Relaxed crystal structures

Ag3Hf2F14 (C2/m), relaxed in PBE:
{"group": "C2/m", "cell": {"a": 9.508, "b": 6.791, "c": 9.328, "beta": 91.13}, "sites": [["Ag", "2a", 0, 0, 0], ["Ag", "4i", 0.1853, 0, 0.394], ["Hf", "4i", 0.4121, 0, 0.7855], ["F", "2b", 0, 0.5, 0], ["F", "2c", 0, 0, 0.5], ["F", "4i", 0.2302, 0, 0.8784], ["F", "4i", 0.3872, 0, 0.2917], ["F", "8j", 0.0575, 0.205, 0.1616], ["F", "8j", 0.1681, 0.3216, 0.3834]]}

AgHgF8 (P-1), relaxed in PBE:
{"group": "P-1", "cell": {"a": 6.167, "b": 6.606, "c": 5.156, "alpha": 89.74, "beta": 122.44, "gamma": 89.32}, "sites": [["Hg", "1a", 0, 0, 0], ["Ag", "1e", 0.5, 0.5, 0], ["F", "2i", 0.2472, 0.1816, 0.0046], ["F", "2i", 0.7878, 0.3304, 0.0909], ["F", "2i", 0.2239, 0.9591, 0.4381], ["F", "2i", 0.653, 0.5461, 0.4281]]}

AgHgF7 (Imma), relaxed in PBE:
{"group": "Imma", "cell": {"a": 8.058, "b": 11.781, "c": 7.372}, "sites": [["Hg", "4c", 0.25, 0.25, 0.25], ["Ag", "4a", 0, 0, 0], ["F", "4e", 0, 0.25, 0.3441], ["F", "8h", 0, 0.9818, 0.2574], ["F", "16j", 0.1695, 0.1169, 0.0254]]}

AgHgF8 (P-1), relaxed in PBE:
{"group": "P-1", "cell": {"a": 5.576, "b": 5.679, "c": 13.276, "alpha": 89.86, "beta": 100.9, "gamma": 119.49}, "sites": [["Hg", "1a", 0, 0, 0], ["Hg", "1f", 0.5, 0, 0.5], ["Ag", "2i", 0.4343, 0.7076, 0.1809], ["F", "2i", 0.368, 0.3986, 0.0885], ["F", "2i", 0.6832, 0.9643, 0.0965], ["F", "2i", 0.1096, 0.7121, 0.0916], ["F", "2i", 0.4995, 1.0043, 0.2703], ["F", "2i", 0.1882, 0.4626, 0.2599], ["F", "2i", 0.7448, 0.7015, 0.2653], ["F", "2i", 0.904, 0.2086, 0.5453], ["F", "2i", 0.5055, 0.2881, 0.4216]]}
